Relaxed surfaces of Nb2ZrFe5 (R3m)

Miller indices refer to the conventional cell with roughly a = 9.9 Å, c = 12.1 Å. A slab's termination, or an adsorbate's site, needn't be the most stable one. Unless it was free, the lattice is the bulk crystal's, which may come from another functional.

A (10-11) slab (30 Fe, 12 Nb and 6 Zr atoms, net moment 62 μB), relaxed in r2SCAN with the first 18 atoms held:
48
Lattice="7.0319 0 0 0.0282 7.0318 0 0 0 28.1974" pbc="T T F"
Fe 3.554 0.05 11.914
Fe 5.313 1.808 11.913
Fe 0.064 3.554 11.914
Fe 1.829 5.306 11.913
Nb 1.002 0.998 12.74
Nb 4.385 4.368 12.724
Fe 5.287 0.041 13.639
Fe 0.062 5.286 13.639
Fe 3.568 1.815 13.666
Fe 1.829 3.561 13.666
Zr 6.194 2.75 14.532
Zr 2.775 6.183 14.532
Nb 0.051 0.051 15.428
Fe 1.856 1.848 15.447
Fe 3.583 3.568 15.441
Fe 5.315 5.294 15.426
Nb 4.403 1.013 16.386
Nb 1.03 4.399 16.386
Zr 6.134 2.915 7.678
Zr 2.94 6.123 7.678
Nb 7.039 7.011 8.253
Fe 1.821 1.814 8.471
Fe 3.537 3.523 8.513
Fe 5.298 5.277 8.562
Nb 4.427 1.008 9.374
Nb 1.026 4.423 9.374
Fe 1.804 0.029 10.152
Fe 0.036 1.804 10.152
Fe 5.316 3.547 10.23
Fe 3.568 5.302 10.23
Nb 2.647 2.637 11.033
Zr 6.217 6.192 11.075
Fe 1.863 0.07 17.229
Fe 0.077 1.863 17.229
Fe 5.35 3.573 17.197
Fe 3.595 5.335 17.197
Nb 2.708 2.697 17.996
Zr 6.216 6.191 18.096
Fe 3.582 0.06 18.995
Fe 5.348 1.837 18.981
Fe 0.075 3.582 18.995
Fe 1.858 5.34 18.981
Nb 1.007 1.003 19.712
Nb 4.418 4.4 19.72
Fe 5.378 0.049 20.628
Fe 3.554 1.862 20.593
Fe 1.876 3.547 20.593
Fe 0.071 5.377 20.628

A (10-11) slab (60 Fe, 24 Nb and 12 Zr atoms, net moment 124.2 μB), relaxed in r2SCAN with the first 44 atoms held:
96
Lattice="7.0319 0 0 -0.0564 14.0636 0 0 0 29.0635" pbc="T T F"
Fe 1.801 1.726 11.913
Fe 0.036 3.478 11.914
Fe 5.285 5.224 11.913
Fe 3.526 6.982 11.914
Fe 1.773 8.757 11.913
Fe 0.007 10.509 11.914
Fe 5.257 12.256 11.913
Fe 3.498 14.014 11.914
Nb 4.357 2.664 12.724
Nb 0.974 6.034 12.74
Nb 4.329 9.696 12.724
Nb 0.946 13.066 12.74
Fe 0.034 1.745 13.639
Fe 5.258 6.991 13.639
Fe 0.006 8.777 13.639
Fe 5.23 14.022 13.639
Fe 1.801 3.471 13.666
Fe 3.54 5.217 13.666
Fe 1.773 10.503 13.666
Fe 3.512 12.249 13.666
Zr 2.746 0.849 14.532
Zr 6.166 4.282 14.532
Zr 2.718 7.881 14.532
Zr 6.137 11.314 14.532
Fe 5.287 1.738 15.426
Fe 3.554 3.463 15.441
Fe 1.827 5.184 15.447
Nb 0.023 6.981 15.428
Fe 5.258 8.77 15.426
Fe 3.526 10.495 15.441
Fe 1.799 12.215 15.447
Nb -0.005 14.013 15.428
Nb 1.002 2.633 16.386
Nb 4.375 6.019 16.386
Nb 0.974 9.665 16.386
Nb 4.347 13.051 16.386
Fe 3.568 1.705 17.199
Fe 5.313 3.457 17.199
Fe 0.056 5.177 17.225
Fe 1.827 6.955 17.225
Fe 3.54 8.736 17.199
Fe 5.285 10.489 17.199
Fe 0.028 12.208 17.225
Fe 1.799 13.987 17.225
Zr 2.929 0.933 7.664
Zr 6.084 4.121 7.686
Nb 0.049 0.007 8.263
Nb -0.023 6.964 8.319
Fe 3.521 3.506 8.548
Fe 1.749 5.123 8.473
Fe 5.283 8.777 8.517
Fe 3.492 10.551 8.481
Fe 1.867 12.304 8.5
Fe 5.311 1.701 8.569
Nb 0.989 2.569 9.381
Nb 4.348 6.061 9.372
Nb 0.933 9.765 9.406
Nb 4.347 13.05 9.441
Fe 1.775 7.026 10.134
Fe 3.501 8.759 10.138
Fe -0.024 12.248 10.134
Fe 3.556 1.721 10.231
Fe 5.291 3.479 10.232
Fe 0.005 5.233 10.159
Fe 5.268 10.514 10.151
Fe 1.745 14.031 10.165
Nb 2.614 4.395 11.033
Zr 6.198 0.83 11.09
Zr 6.155 7.874 11.071
Nb 2.605 11.418 11.071
Nb 2.663 4.347 18.02
Nb 2.651 11.371 18.034
Zr 6.198 0.841 18.123
Zr 6.157 7.86 18.122
Fe 3.553 6.954 18.948
Fe 1.786 8.711 18.925
Fe 0.034 10.477 18.938
Fe 5.298 12.242 18.933
Fe 1.845 1.709 18.986
Fe 0.032 3.433 19.002
Fe 5.314 5.172 18.97
Fe 3.533 14.026 18.981
Nb 4.379 2.659 19.73
Nb 0.924 5.988 19.708
Nb 4.347 9.665 19.703
Nb 1.024 13.093 19.712
Fe 1.823 3.505 20.623
Fe 3.495 5.215 20.61
Fe 0.031 8.699 20.632
Fe 1.804 10.495 20.606
Fe 3.563 12.215 20.627
Fe 5.347 13.973 20.64
Fe 0.08 1.635 20.652
Fe 5.288 6.964 20.663
Zr 2.644 7.858 21.39
Zr 6.212 11.346 21.376

A (01-12) slab (45 Fe, 18 Nb and 9 Zr atoms, net moment 91.6 μB), relaxed in r2SCAN with the first 24 atoms held:
72
Lattice="7.0319 0 0 0 9.9246 0 0 0 28.8025" pbc="T T F"
Nb 4.385 4.962 12.482
Fe 1.856 1.255 12.619
Zr 6.194 2.54 12.612
Fe 1.829 3.726 12.575
Fe 1.829 6.199 12.575
Zr 6.194 7.385 12.612
Fe 1.856 8.67 12.619
Nb 4.403 0 12.689
Fe 3.583 2.473 13.833
Fe 0.062 4.962 13.779
Fe 3.583 7.451 13.833
Fe 0.084 0 13.879
Fe 5.315 3.701 15.045
Zr 2.775 4.962 15.044
Fe 5.315 6.223 15.045
Nb 2.697 0 15.052
Fe 5.342 1.232 15.079
Nb 1.03 2.39 15.089
Nb 1.03 7.535 15.089
Fe 5.342 8.693 15.079
Fe 0.092 0 16.316
Fe 3.596 2.469 16.32
Nb 0.079 4.962 16.314
Fe 3.596 7.456 16.32
Zr 6.171 2.509 7.609
Zr 6.171 7.416 7.609
Fe 1.781 1.264 7.74
Fe 1.786 3.723 7.748
Fe 1.786 6.202 7.748
Fe 1.781 8.66 7.74
Nb 4.405 0 7.764
Nb 4.294 4.962 7.938
Fe 6.965 0 8.696
Fe 3.561 2.49 8.808
Fe 7.027 4.962 8.822
Fe 3.561 7.435 8.808
Fe 5.285 1.281 10.043
Fe 5.285 8.644 10.043
Zr 2.71 0 10.125
Nb 0.965 2.556 10.098
Fe 5.314 3.725 10.106
Nb 2.639 4.962 10.145
Fe 5.314 6.2 10.106
Nb 0.965 7.368 10.098
Nb 0.023 0 11.319
Fe 0.051 4.962 11.332
Fe 3.569 2.488 11.351
Fe 3.569 7.436 11.351
Nb 4.402 0 17.509
Fe 1.851 1.227 17.565
Zr 6.214 2.409 17.569
Fe 1.89 3.698 17.584
Nb 4.463 4.962 17.62
Fe 1.89 6.226 17.584
Zr 6.214 7.516 17.569
Fe 1.851 8.698 17.565
Fe 0.086 0 18.819
Fe 3.625 2.466 18.814
Fe 3.625 7.459 18.814
Fe 0.114 4.962 18.873
Nb 2.807 4.962 19.905
Nb 0.992 2.505 19.957
Nb 0.992 7.419 19.957
Zr 2.806 0 20.09
Fe 5.358 1.283 20.058
Fe 5.404 3.729 20.078
Fe 5.404 6.195 20.078
Fe 5.358 8.642 20.058
Fe 3.375 2.651 21.177
Fe 0.479 4.962 21.198
Fe 3.375 7.273 21.177
Nb 0.098 0 21.253

A (02-21) slab (45 Fe, 18 Nb and 9 Zr atoms, net moment 97.1 μB), relaxed in r2SCAN with the first 24 atoms held:
72
Lattice="9.9645 0 0 -5.0221 8.6064 0 0 0 25.7115" pbc="T T F"
Nb 3.727 3.582 11.606
Zr -3.715 7.856 11.554
Zr -1.262 3.519 11.65
Zr 1.267 7.923 11.65
Fe 3.769 0.711 12.124
Fe 8.717 0.716 12.085
Fe 6.228 4.993 12.124
Fe 1.289 4.982 12.154
Nb 1.374 2.177 12.597
Nb 6.149 2.191 12.587
Nb 3.755 6.322 12.597
Nb -1.228 6.427 12.746
Fe 3.769 2.132 14.137
Fe -1.247 2.17 14.145
Fe 2.514 4.279 14.141
Fe 5.001 4.277 14.137
Nb -4.99 8.588 14.146
Fe 2.439 8.59 14.145
Fe -2.469 4.288 14.154
Fe 0.019 4.291 14.157
Fe -3.693 6.396 14.157
Fe 1.246 6.428 14.157
Fe -2.443 8.572 14.157
Fe -0.005 8.577 14.154
Zr 1.356 4.944 7.571
Zr 3.746 0.725 7.65
Zr 6.204 5.005 7.65
Nb 8.688 0.733 7.833
Fe -1.412 6.533 7.974
Fe 1.236 2.108 8.055
Fe 6.246 2.135 8.055
Fe 3.745 6.476 8.055
Nb -1.215 3.458 8.643
Nb -3.837 7.926 8.625
Nb 1.343 7.913 8.643
Nb 3.781 3.551 8.765
Nb -0.013 5.73 10.027
Fe 0.02 1.426 10.111
Fe 2.516 1.424 10.093
Fe 5.002 1.422 10.094
Fe 7.473 1.431 10.105
Fe 1.301 3.535 10.093
Fe 6.235 3.569 10.094
Fe -2.562 5.727 10.052
Fe 2.545 5.701 10.093
Fe 4.981 5.715 10.093
Fe -1.295 7.933 10.052
Fe 3.721 7.87 10.111
Zr 6.254 2.131 15.633
Zr 1.313 2.181 15.68
Nb -1.24 6.434 15.659
Zr 3.721 6.374 15.68
Fe -1.217 3.573 16.146
Fe 1.243 7.857 16.146
Fe 3.777 3.554 16.155
Fe -3.665 7.827 16.21
Nb 3.793 0.633 16.773
Nb 1.209 5.028 16.779
Nb 6.307 5.011 16.773
Nb 8.771 0.685 16.853
Fe 1.32 0.703 18.115
Fe 6.292 0.665 18.069
Fe 0.041 2.844 18.117
Fe 7.539 2.837 18.069
Fe 2.453 2.862 18.095
Fe -1.229 5.013 18.083
Fe 3.707 5.045 18.095
Fe -0.007 7.141 18.083
Fe 2.507 7.137 18.117
Fe 5.001 7.112 18.115
Fe -2.446 7.127 18.162
Nb 4.971 2.868 18.31

A (0001) slab (45 Fe, 18 Nb and 9 Zr atoms, net moment 99 μB), relaxed in r2SCAN with the first 24 atoms held:
72
Lattice="9.9246 0 0 4.9623 8.5949 0 0 0 25.7552" pbc="T T F"
Fe 3.726 0.729 11.619
Fe 6.199 0.729 11.619
Fe 2.494 2.862 11.619
Fe 7.431 2.862 11.619
Fe 3.73 5.004 11.619
Fe 6.194 5.004 11.619
Fe 8.664 5.002 11.576
Fe 11.185 5.002 11.576
Fe 9.925 7.186 11.576
Fe 1.255 0.725 11.67
Fe 8.67 0.725 11.67
Fe 4.962 7.146 11.67
Nb 4.962 2.865 13.025
Nb 9.925 2.759 13.204
Nb 7.352 7.215 13.204
Nb 12.497 7.215 13.204
Fe 2.473 1.428 13.661
Fe 7.451 1.428 13.661
Fe 4.962 5.739 13.661
Nb 9.925 5.73 13.652
Nb 0 0 14.141
Zr 4.962 0.068 14.179
Zr 2.54 4.264 14.179
Zr 7.385 4.264 14.179
Fe 9.925 1.504 7.473
Fe 6.265 7.843 7.473
Fe 13.584 7.843 7.473
Fe 4.962 1.45 7.63
Fe 3.737 3.573 7.63
Fe 6.188 3.573 7.63
Fe 8.688 3.582 7.667
Fe 11.161 3.582 7.667
Fe 7.446 5.733 7.667
Fe 12.403 5.733 7.667
Fe 8.683 7.875 7.667
Fe 11.167 7.875 7.667
Nb 9.925 5.73 8.923
Nb 2.555 1.475 9.01
Nb 7.369 1.475 9.01
Nb 4.962 5.644 9.01
Nb 0 0 9.505
Fe 4.962 0.039 9.605
Fe 2.515 4.278 9.605
Fe 7.41 4.278 9.605
Nb 4.962 2.865 10.098
Zr 9.925 2.915 10.125
Zr 7.487 7.137 10.125
Zr 12.362 7.137 10.125
Fe 2.483 0.013 15.688
Fe 7.442 0.013 15.688
Fe 1.252 2.144 15.688
Fe 8.672 2.144 15.688
Fe 3.726 2.151 15.715
Fe 6.199 2.151 15.715
Fe 4.962 4.293 15.715
Fe 9.925 4.269 15.736
Fe 3.732 6.438 15.688
Fe 6.193 6.438 15.688
Fe 8.66 6.46 15.736
Fe 11.19 6.46 15.736
Nb 0 0 17.003
Nb 4.962 0.029 17.164
Nb 2.506 4.283 17.164
Nb 7.418 4.283 17.164
Fe 9.925 2.852 17.717
Fe 7.432 7.169 17.717
Fe 12.417 7.169 17.717
Nb 9.925 5.73 17.903
Nb 4.962 2.865 17.977
Zr 2.404 1.388 18.176
Zr 7.521 1.388 18.176
Zr 4.962 5.819 18.176

A (11-20) slab (45 Fe, 18 Nb and 9 Zr atoms, net moment 92.3 μB), relaxed in r2SCAN with the first 24 atoms held:
72
Lattice="7.0319 0 0 0.0564 9.9643 0 0 0 28.655" pbc="T T F"
Nb 4.329 1.143 12.462
Fe 7.038 2.439 12.462
Zr 2.718 3.704 12.462
Nb 7.055 4.975 12.462
Nb 4.375 6.332 12.462
Fe 0.056 7.521 12.462
Nb 2.669 8.695 12.462
Fe 0.064 9.959 12.462
Fe 1.773 1.236 13.699
Fe 5.258 3.705 13.723
Fe 1.827 6.261 13.717
Fe 5.313 8.721 13.694
Zr 6.137 1.272 14.885
Fe 3.554 7.476 14.936
Nb 1.002 8.731 14.852
Fe 3.568 9.963 14.931
Fe 3.526 2.494 14.951
Nb 0.974 3.749 15.035
Fe 3.54 4.981 14.956
Zr 6.166 6.254 15.002
Fe 1.799 1.279 16.17
Fe 5.285 3.739 16.193
Fe 1.801 6.218 16.188
Fe 5.287 8.687 16.164
Nb 6.969 9.949 7.394
Zr 2.853 8.695 7.541
Fe 0.063 4.958 7.57
Fe 0.057 7.455 7.632
Nb 4.262 1.568 7.71
Fe 6.983 2.542 7.656
Nb 2.464 3.654 7.669
Nb 4.393 5.951 7.719
Fe 1.743 1.186 8.68
Fe 5.242 3.752 8.726
Fe 1.855 6.267 8.669
Fe 5.278 8.744 8.734
Nb 0.973 3.735 9.937
Zr 6.215 6.278 9.948
Zr 6.157 1.238 10.032
Fe 3.493 2.469 10.022
Fe 3.524 4.987 10.015
Fe 3.559 7.502 9.999
Nb 1.003 8.759 9.998
Fe 3.541 9.959 9.994
Fe 1.761 1.222 11.238
Fe 5.247 3.698 11.22
Fe 1.837 6.285 11.215
Fe 5.31 8.726 11.241
Nb 4.365 1.353 17.425
Fe 0.03 2.541 17.433
Nb 2.66 3.733 17.398
Fe 0.03 4.978 17.431
Nb 4.384 6.135 17.429
Fe 7.053 7.415 17.445
Zr 2.738 8.694 17.408
Nb 7.07 9.959 17.445
Fe 1.824 1.302 18.678
Fe 5.293 3.741 18.675
Fe 1.794 6.21 18.662
Fe 5.264 8.659 18.708
Nb 0.99 3.734 19.76
Fe 3.537 2.528 19.918
Fe 3.528 4.969 19.896
Zr 6.131 6.221 19.911
Fe 3.521 7.466 19.931
Nb 1.004 8.712 19.915
Fe 3.564 9.953 19.912
Zr 6.076 1.265 20.019
Fe 1.703 1.221 21.024
Fe 5.516 3.767 21.041
Fe 1.674 6.227 21.03
Fe 5.516 8.697 21.058

A (12-32) slab (60 Fe, 24 Nb and 12 Zr atoms, net moment 125 μB), relaxed in r2SCAN with the first 36 atoms held:
96
Lattice="9.9645 0 0 0.0398 12.1632 0 0 0 25.7798" pbc="T T F"
Fe 0.035 0.02 11.11
Fe 2.479 0.012 11.098
Nb 5.015 0.013 11.1
Fe 7.561 0.024 11.115
Fe 1.285 2.046 11.83
Fe 6.311 2.076 11.841
Nb 1.414 6.574 11.776
Nb 6.189 6.564 11.762
Fe 3.809 8.114 11.818
Fe 8.757 8.122 11.78
Zr 6.329 9.586 11.837
Zr 1.347 9.681 11.769
Fe 0.058 4.061 12.542
Fe 2.553 4.078 12.531
Fe 5.041 4.081 12.528
Fe 7.536 4.065 12.54
Nb 8.749 1.531 13.242
Fe 3.809 6.103 13.243
Fe 8.757 6.064 13.238
Fe 1.285 0.028 13.26
Fe 6.311 0.028 13.292
Zr 3.76 1.575 13.305
Nb 8.816 10.78 13.263
Nb 3.834 10.631 13.369
Nb 0.072 8.127 13.969
Fe 2.619 8.138 13.984
Fe 5.057 8.135 13.979
Fe 7.501 8.126 13.966
Nb 1.207 2.515 14.631
Nb 6.397 2.525 14.644
Fe 3.775 4.073 14.649
Zr 6.329 5.632 14.638
Fe 8.791 4.065 14.687
Zr 1.347 5.537 14.705
Fe 1.369 10.19 14.709
Fe 6.307 10.16 14.699
Fe 6.232 8.149 7.535
Fe 3.738 2.068 7.628
Fe 1.299 8.181 7.557
Zr 3.789 9.683 7.624
Fe 8.704 2.011 7.669
Nb 8.746 6.894 7.713
Nb 8.72 9.54 7.725
Nb 3.768 6.557 7.846
Nb 0.095 4.164 8.047
Fe 5.018 4.079 8.292
Fe 7.533 4.125 8.288
Fe 2.637 4.045 8.357
Zr 6.272 1.562 8.839
Zr 1.296 1.472 8.913
Fe 1.313 6.119 8.938
Fe 6.259 6.1 8.94
Fe 3.727 12.147 8.867
Fe 8.796 12.143 8.917
Nb 1.201 10.546 8.991
Nb 6.412 10.548 9.017
Fe 0.072 8.116 9.719
Fe 2.557 8.1 9.684
Fe 5.031 8.112 9.688
Fe 7.495 8.108 9.716
Fe 3.767 10.111 10.328
Nb 8.794 2.52 10.441
Nb 3.781 2.634 10.401
Fe 1.276 4.068 10.39
Fe 6.286 4.068 10.392
Nb 3.772 5.572 10.444
Zr 8.765 5.59 10.437
Fe 8.783 10.151 10.398
Fe 0.069 0.048 15.4
Fe 2.558 0.045 15.392
Fe 5.046 0.045 15.393
Fe 7.547 0.047 15.399
Nb 3.839 9.63 16.046
Fe 3.8 2.032 16.149
Fe 8.794 2.055 16.141
Fe 6.315 8.113 16.102
Nb 3.827 6.624 16.236
Fe 1.386 8.093 16.162
Zr 8.774 9.688 16.151
Nb 8.804 6.522 16.335
Fe 2.424 4.014 16.727
Fe 7.496 4.022 16.732
Fe 0.058 4.078 16.813
Nb 4.944 4.119 17.004
Nb 1.452 10.632 17.293
Nb 6.209 10.663 17.297
Zr 6.356 1.496 17.546
Zr 1.335 1.578 17.535
Fe 1.419 6.069 17.531
Fe 6.403 6.179 17.493
Fe 3.801 12.044 17.505
Fe 8.817 12.116 17.504
Fe 4.976 8.228 18.016
Fe 0.029 8.152 18.062
Fe 2.512 8.303 18.204
Fe 7.461 8.287 18.207

A (10-14) slab (60 Fe, 24 Nb and 12 Zr atoms, net moment 128.3 μB), relaxed in r2SCAN with the first 36 atoms held:
96
Lattice="9.9246 0 0 0 12.1632 0 0 0 25.8394" pbc="T T F"
Fe 2.469 1.982 11.095
Fe 7.456 1.982 11.095
Zr 2.54 6.51 11.096
Zr 7.385 6.51 11.096
Nb 0 8.068 11.091
Fe 4.962 8.074 11.103
Nb 2.573 9.618 11.167
Nb 7.352 9.618 11.167
Fe 1.232 4 11.813
Fe 3.701 4.013 11.772
Fe 6.223 4.013 11.772
Fe 8.693 4 11.813
Nb 0 1.514 12.421
Fe 4.962 6.07 12.504
Nb 4.962 10.604 12.512
Fe 2.489 12.11 12.538
Fe 7.436 12.11 12.538
Nb 4.962 1.354 12.554
Fe 0 6.001 12.579
Zr 0 10.655 12.571
Fe 1.255 8.049 13.307
Fe 8.67 8.049 13.307
Fe 3.726 8.07 13.261
Fe 6.199 8.07 13.261
Zr 2.423 2.445 13.977
Zr 7.502 2.445 13.977
Fe 0 4.009 13.983
Nb 4.962 4.003 13.971
Nb 2.39 5.553 14.047
Nb 7.535 5.553 14.047
Fe 2.494 10.08 13.976
Fe 7.431 10.08 13.976
Fe 1.261 12.111 14.652
Fe 3.73 12.098 14.693
Fe 6.194 12.098 14.693
Fe 8.664 12.111 14.652
Fe 1.214 3.865 7.679
Fe 3.723 3.892 7.663
Fe 6.201 3.892 7.663
Fe 8.71 3.865 7.679
Nb 4.962 0.175 8.07
Fe 2.488 6.028 8.233
Fe 7.437 6.028 8.233
Zr 2.446 10.553 8.234
Zr 7.478 10.553 8.234
Fe 0 0.125 8.328
Nb 2.451 1.486 8.472
Nb 7.474 1.486 8.472
Fe 1.31 8.069 8.913
Fe 8.614 8.069 8.913
Fe 3.699 8.081 9
Fe 6.225 8.081 9
Nb 4.962 5.612 9.438
Nb 0 5.524 9.505
Fe 0 10.137 9.583
Fe 4.962 10.101 9.631
Nb 0 2.473 9.7
Zr 4.962 2.54 9.75
Fe 2.455 4.031 9.667
Fe 7.469 4.031 9.667
Fe 1.25 12.096 10.4
Fe 3.727 12.107 10.39
Fe 6.198 12.107 10.39
Fe 8.674 12.096 10.4
Nb 0 6.548 15.34
Nb 4.962 9.616 15.317
Fe 0 1.972 15.404
Zr 4.962 6.592 15.42
Fe 2.497 8.053 15.423
Fe 7.428 8.053 15.423
Nb 0 9.533 15.431
Fe 4.962 1.934 15.464
Fe 1.227 3.997 16.103
Fe 3.69 3.99 16.135
Fe 6.235 3.99 16.135
Fe 8.697 3.997 16.103
Nb 2.569 1.555 16.8
Nb 7.355 1.555 16.8
Fe 2.479 6 16.864
Fe 7.446 6 16.864
Zr 2.526 10.55 16.905
Zr 7.399 10.55 16.905
Fe 4.962 12.098 16.9
Nb 0 12.141 17.026
Fe 1.204 8.003 17.479
Fe 3.747 8.013 17.547
Fe 6.177 8.013 17.547
Fe 8.721 8.003 17.479
Nb 0 5.51 17.976
Nb 4.962 2.587 18.116
Nb 4.962 5.283 18.111
Fe 0 9.912 18.224
Fe 4.962 10.026 18.159
Zr 0 2.512 18.25
Fe 2.463 3.966 18.265
Fe 7.461 3.966 18.265

A (10-10) slab (60 Fe, 24 Nb and 12 Zr atoms, net moment 124.8 μB), relaxed in r2SCAN with the first 36 atoms held:
96
Lattice="9.9246 0 0 0 12.2283 0 0 0 25.803" pbc="T T F"
Zr 2.54 7.634 11.039
Zr 7.385 7.634 11.039
Fe 2.489 0 11.068
Fe 7.436 0 11.068
Nb 2.39 4.533 11.126
Nb 7.535 4.533 11.126
Fe 0 6.067 11.056
Fe 4.962 6.161 11.096
Fe 1.261 10.237 11.777
Fe 3.73 10.194 11.78
Fe 6.194 10.194 11.78
Fe 8.664 10.237 11.777
Nb 4.962 0.457 12.4
Nb 0 0.636 12.505
Fe 2.469 2.042 12.503
Fe 7.456 2.042 12.503
Nb 0 3.596 12.505
Nb 0 8.161 12.505
Fe 4.962 8.152 12.514
Zr 4.962 3.558 12.573
Fe 1.255 6.067 13.23
Fe 3.726 6.118 13.234
Fe 6.199 6.118 13.234
Fe 8.67 6.067 13.23
Fe 2.473 4.076 13.933
Fe 7.451 4.076 13.933
Fe 4.962 10.143 13.921
Zr 2.423 11.71 13.904
Zr 7.502 11.71 13.904
Nb 2.573 8.609 13.991
Nb 7.352 8.609 13.991
Fe 0 10.237 13.961
Fe 1.232 2.042 14.645
Fe 8.693 2.042 14.645
Fe 3.701 2.085 14.642
Fe 6.223 2.085 14.642
Fe 1.235 10.313 7.652
Fe 3.751 10.349 7.685
Fe 6.173 10.349 7.685
Fe 8.69 10.313 7.652
Fe 4.962 1.71 8.247
Fe 0 1.877 8.221
Zr 2.277 3.566 8.169
Zr 7.647 3.566 8.169
Fe 2.476 8.165 8.217
Fe 7.449 8.165 8.217
Nb 2.531 0.489 8.458
Nb 7.393 0.489 8.458
Fe 3.651 6.177 8.939
Fe 6.274 6.177 8.939
Fe 1.27 6.103 8.99
Fe 8.655 6.103 8.99
Nb 0 8.589 9.427
Nb 4.962 4.088 9.529
Nb 4.962 8.636 9.456
Fe 0 4.055 9.641
Fe 2.489 10.161 9.663
Fe 7.435 10.161 9.663
Zr 0 11.705 9.705
Nb 4.962 11.68 9.719
Fe 1.231 2.044 10.381
Fe 3.706 2.03 10.359
Fe 6.218 2.03 10.359
Fe 8.694 2.044 10.381
Nb 4.962 7.641 15.313
Fe 0 0.022 15.363
Nb 4.962 0.011 15.426
Nb 0 4.5 15.37
Nb 4.962 4.669 15.378
Fe 2.483 6.099 15.364
Fe 7.442 6.099 15.364
Zr 0 7.593 15.392
Fe 1.249 10.177 16.046
Fe 8.676 10.177 16.046
Fe 3.708 10.116 16.087
Fe 6.216 10.116 16.087
Nb 2.37 0.367 16.766
Nb 7.555 0.367 16.766
Fe 0 2.03 16.837
Zr 2.519 3.55 16.82
Zr 7.406 3.55 16.82
Fe 2.481 8.127 16.843
Fe 7.444 8.127 16.843
Fe 4.962 2.118 16.864
Fe 3.759 6.121 17.448
Fe 6.166 6.121 17.448
Fe 1.241 6.123 17.49
Fe 8.684 6.123 17.49
Nb 4.962 8.631 17.941
Nb 0 8.834 18.018
Nb 0 11.731 17.996
Fe 4.962 4.133 18.145
Nb 0 4.053 18.233
Fe 2.453 10.209 18.232
Fe 7.471 10.209 18.232
Zr 4.962 11.692 18.267

A (11-23) slab (60 Fe, 24 Nb and 12 Zr atoms, net moment 126.4 μB), relaxed in r2SCAN with the first 34 atoms held:
96
Lattice="7.0319 0 0 -0.0282 15.6984 0 0 0 27.4828" pbc="T T F"
Fe 5.315 1.563 11.709
Fe 1.829 9.39 11.724
Fe 3.568 13.296 11.727
Fe 0.084 5.443 11.778
Nb 4.385 10.592 12.028
Nb 1.03 2.793 12.167
Fe 5.342 3.894 12.525
Fe 3.583 7.803 12.519
Fe 1.829 11.736 12.509
Nb 0.051 15.663 12.512
Nb 2.697 5.071 12.89
Zr 6.194 12.849 12.92
Fe 3.596 2.327 13.31
Fe 5.342 6.231 13.307
Fe 0.062 10.181 13.258
Fe 1.856 14.065 13.334
Nb 1.03 7.325 13.683
Nb 4.403 15.232 13.799
Fe 1.884 0.746 14.131
Fe 0.092 4.67 14.089
Fe 5.315 8.583 14.058
Fe 3.583 12.524 14.099
Zr 6.222 1.967 14.532
Zr 2.775 9.779 14.457
Fe 1.858 3.103 14.873
Fe 3.596 7.009 14.876
Fe 5.315 10.975 14.858
Fe 0.084 14.855 14.927
Nb 4.413 4.305 15.178
Nb 1.03 12.205 15.316
Fe 3.611 1.516 15.669
Fe 1.858 5.449 15.658
Nb 0.079 9.376 15.662
Fe 5.342 13.306 15.674
Nb 4.44 11.848 7.822
Fe 6.869 1.445 7.87
Fe 5.128 5.505 7.899
Fe 3.359 9.407 7.914
Fe 1.84 13.245 7.963
Zr 2.758 6.639 8.156
Zr 6.219 14.433 8.224
Fe 5.234 7.912 8.568
Fe 0.071 11.715 8.639
Fe 1.8 15.639 8.615
Fe 3.598 3.879 8.658
Nb 4.441 1.136 9.07
Nb 0.99 9.054 9.136
Nb 0.053 6.338 9.27
Fe 3.558 14.085 9.305
Fe 1.815 2.302 9.378
Fe 5.329 10.178 9.397
Zr 6.248 3.496 9.733
Nb 2.636 11.344 9.8
Fe 0.062 0.751 10.092
Fe 1.86 4.678 10.163
Fe 3.579 8.597 10.184
Fe 5.317 12.523 10.182
Nb 4.429 5.857 10.64
Nb 0.98 13.647 10.555
Fe 5.294 14.863 10.884
Fe 3.583 3.123 10.953
Fe 1.852 7.03 10.962
Fe 0.053 10.977 10.963
Zr 2.77 0.348 11.341
Zr 6.208 8.234 11.391
Zr 6.23 6.563 16.041
Nb 2.674 14.493 15.999
Fe 3.59 11.742 16.442
Fe 5.347 15.645 16.442
Fe 0.115 3.865 16.473
Fe 1.891 7.78 16.46
Nb 1.026 1.11 16.863
Nb 4.446 8.941 16.882
Fe 3.642 6.222 17.209
Fe 1.909 10.165 17.228
Fe 0.078 14.083 17.244
Fe 5.389 2.283 17.258
Zr 2.843 3.45 17.681
Zr 6.204 11.368 17.681
Fe 3.6 0.67 17.987
Fe 5.36 4.701 18.008
Fe 1.871 12.513 18.029
Fe 0.148 8.554 18.146
Nb 4.376 13.741 18.204
Nb 1.058 5.948 18.295
Fe 1.82 14.847 18.723
Fe 5.419 6.99 18.796
Fe 3.675 10.946 18.806
Nb 0.122 3.165 18.911
Zr 6.231 0.289 19.147
Nb 2.891 8.204 19.05
Fe 1.854 1.396 19.47
Fe 3.422 5.572 19.502
Fe 5.391 9.353 19.498
Fe 0.029 13.194 19.48
Nb 1.27 10.355 19.624
